Relaxed surfaces of TcGeHg10Se4S8 (P1)

Miller indices refer to the conventional cell with roughly a = 7.3 Å, b = 9.4 Å, c = 9.4 Å, alpha = 83.9°, beta = 81.9°, gamma = 81.7°. A slab's termination, or an adsorbate's site, needn't be the most stable one. Unless it was free, the lattice is the bulk crystal's, which may come from another functional.

A (011) slab (2 Ge, 20 Hg, 16 S, 8 Se and 2 Tc atoms), relaxed in r2SCAN+rVV10 with the first 24 atoms held:
48
Lattice="7.298 0 0 -0.0644 12.6423 0 0 0 26.1183" pbc="T T F"
S 3.67 3.041 10.603
Se 3.803 7.393 10.648
S 3.587 11.686 10.615
S 7.198 5.364 10.781
S 7.16 9.354 10.794
Se 0.027 1.056 10.942
Hg 2.479 5.122 11.294
Hg 2.426 9.602 11.358
Hg 5.991 3.279 11.629
Hg 5.924 11.448 11.552
Hg 2.546 1.057 11.793
Ge 0.351 7.356 12.115
Se 2.378 5.239 14.035
S 6.133 7.353 14.004
S 2.372 9.535 14.024
S 5.979 2.897 14.255
Se 5.958 11.82 14.251
S 2.803 1.076 14.354
Hg 4.921 5.223 14.789
Hg 4.808 9.411 14.768
Hg 1.253 11.62 14.929
Hg 1.174 3.085 14.954
Tc 4.918 1.109 15.086
Hg 1.316 7.469 15.15
Se 0.919 11.585 7.028
S 4.879 1.127 7.217
S 1.011 3.196 7.216
Se 4.504 5.582 7.32
S 4.519 9.266 7.555
Hg 3.353 2.946 7.9
S 1.387 7.386 7.914
Hg 3.245 12.03 7.967
Hg 6.897 4.959 8.153
Hg 7.03 9.61 8.176
Hg 7.223 1.089 8.256
Tc 3.512 7.483 8.308
Se 5.234 0.91 17.345
S 5.243 5.331 17.392
S 5.058 9.614 17.425
Hg 0.413 12.236 17.436
S 0.775 2.867 17.628
Hg 3.952 7.392 17.637
Hg 0.822 5.229 17.789
Se 1.322 7.658 17.783
Hg 3.568 11.276 18.269
Hg 4.012 3.406 18.509
S 2.049 12.592 19.591
Ge 2.001 2.283 19.658

A (001) slab (2 Ge, 20 Hg, 16 S, 8 Se and 2 Tc atoms), relaxed in r2SCAN+rVV10 with the first 26 atoms held:
48
Lattice="7.298 0 0 -1.2949 9.2727 0 0 0 32.6987" pbc="T T F"
Hg 2.546 5.526 11.642
Se 6.023 2.447 11.942
Hg 1.318 1.813 12.258
S 3.67 7.749 12.282
Hg 5.991 7.161 13.156
S 2.803 3.665 13.401
Tc 4.918 3.152 13.925
S -0.1 9.202 14.103
Hg 2.479 8.662 14.275
S 5.979 4.978 14.666
Hg 1.174 4.595 15.28
Se 5.097 1.41 15.496
Se 2.378 6.737 16.23
Ge 1.646 0.312 16.469
Hg 4.921 6.174 16.732
S 1.157 2.64 17.03
Hg 3.72 2.397 17.596
S 6.133 8.201 17.755
S 4.882 4.361 18.615
Hg 1.316 7.441 18.621
Hg -0.079 3.513 19.079
S 3.667 0.401 19.365
Hg 4.808 9.044 19.782
Se 1.258 5.493 20.31
Hg 3.776 4.872 20.891
Se -0.045 1.793 21.191
S 0.096 3.305 7.672
Ge 1.205 1.154 7.887
Hg 1.868 7.825 8.138
S 6.508 0.073 8.506
Hg 2.036 4.378 8.473
S 3.933 5.434 9.331
Hg -0.887 7.658 9.621
Hg 5.844 3.804 9.669
S 2.376 1.557 9.961
Hg 4.638 0.41 10.54
Se -0.052 5.883 11.1
S 4.702 7.152 21.526
Hg 2.738 0.765 21.682
Hg -0.24 6.821 22.206
S 3.862 2.966 22.559
Tc 5.976 2.465 23.058
S 1.006 8.496 23.519
S -0.601 4.401 23.846
Hg 3.494 7.881 23.919
Hg 1.722 4.816 24.336
Se 6.081 0.849 24.664
Se 3.837 5.696 25.195
